Relaxed surfaces of CaTa2O6 (Pm-3)

Miller indices refer to the conventional cell with roughly a = 7.9 Å. A slab's termination, or an adsorbate's site, needn't be the most stable one. Unless it was free, the lattice is the bulk crystal's, which may come from another functional.

A (100) slab (8 Ca, 48 O and 16 Ta atoms), relaxed in r2SCAN with the first 30 atoms held:
72
Lattice="7.7808 0 0 0 7.7808 0 0 0 30.5817" pbc="T T F"
O 2.138 0 13.133
O 5.643 0 13.133
O 3.89 2.253 13.091
O 3.89 5.528 13.091
Ta 1.951 1.951 13.352
Ta 5.829 1.951 13.352
Ta 1.951 5.829 13.352
Ta 5.829 5.829 13.352
O 0 1.732 13.538
O 0 6.049 13.538
O 1.691 3.89 13.653
O 6.09 3.89 13.653
Ca 3.89 0 15.291
O 2.253 1.691 15.291
O 5.528 1.691 15.291
Ca 0 3.89 15.291
O 2.253 6.09 15.291
O 5.528 6.09 15.291
O 1.691 3.89 16.929
O 6.09 3.89 16.929
O 0 1.732 17.043
O 0 6.049 17.043
Ta 1.951 1.951 17.23
Ta 5.829 1.951 17.23
Ta 1.951 5.829 17.23
Ta 5.829 5.829 17.23
O 2.138 0 17.449
O 5.643 0 17.449
O 3.89 2.253 17.491
O 3.89 5.528 17.491
O 5.468 1.536 7.516
O 2.312 6.245 7.516
Ca 3.89 0 7.967
O 1.731 3.853 9.002
O 6.05 3.928 9.002
Ta 5.861 2.008 9.207
Ta 1.92 5.773 9.207
O 0.001 1.629 9.359
O -0.001 6.152 9.359
O 2.143 0.114 9.538
O 3.828 2.194 9.527
O 3.953 5.587 9.527
O 5.638 7.667 9.538
Ta 1.875 2.036 9.61
Ta 5.906 5.745 9.61
Ca 0 0 11.272
O 5.948 2.109 11.389
O 1.739 2.309 11.415
Ca 3.89 3.89 11.377
O 6.042 5.472 11.415
O 1.833 5.672 11.389
Ca 0 0 19.03
O 6.136 1.954 19.177
O 1.726 2.065 19.18
O 6.055 5.716 19.18
O 1.645 5.827 19.177
Ca 3.89 3.89 19.314
Ta 5.837 1.852 20.984
O 5.522 3.818 21.043
O 2.259 3.963 21.043
Ta 1.944 5.929 20.984
O 1.604 0.047 21.108
O 6.177 7.734 21.108
O 3.909 1.728 21.21
O 3.872 6.053 21.21
Ta 1.977 2.01 21.382
Ta 5.803 5.771 21.382
O 7.6 2.242 21.583
O 0.181 5.539 21.583
O 1.816 2.379 23.139
Ca 0 3.89 23.087
O 5.965 5.402 23.139
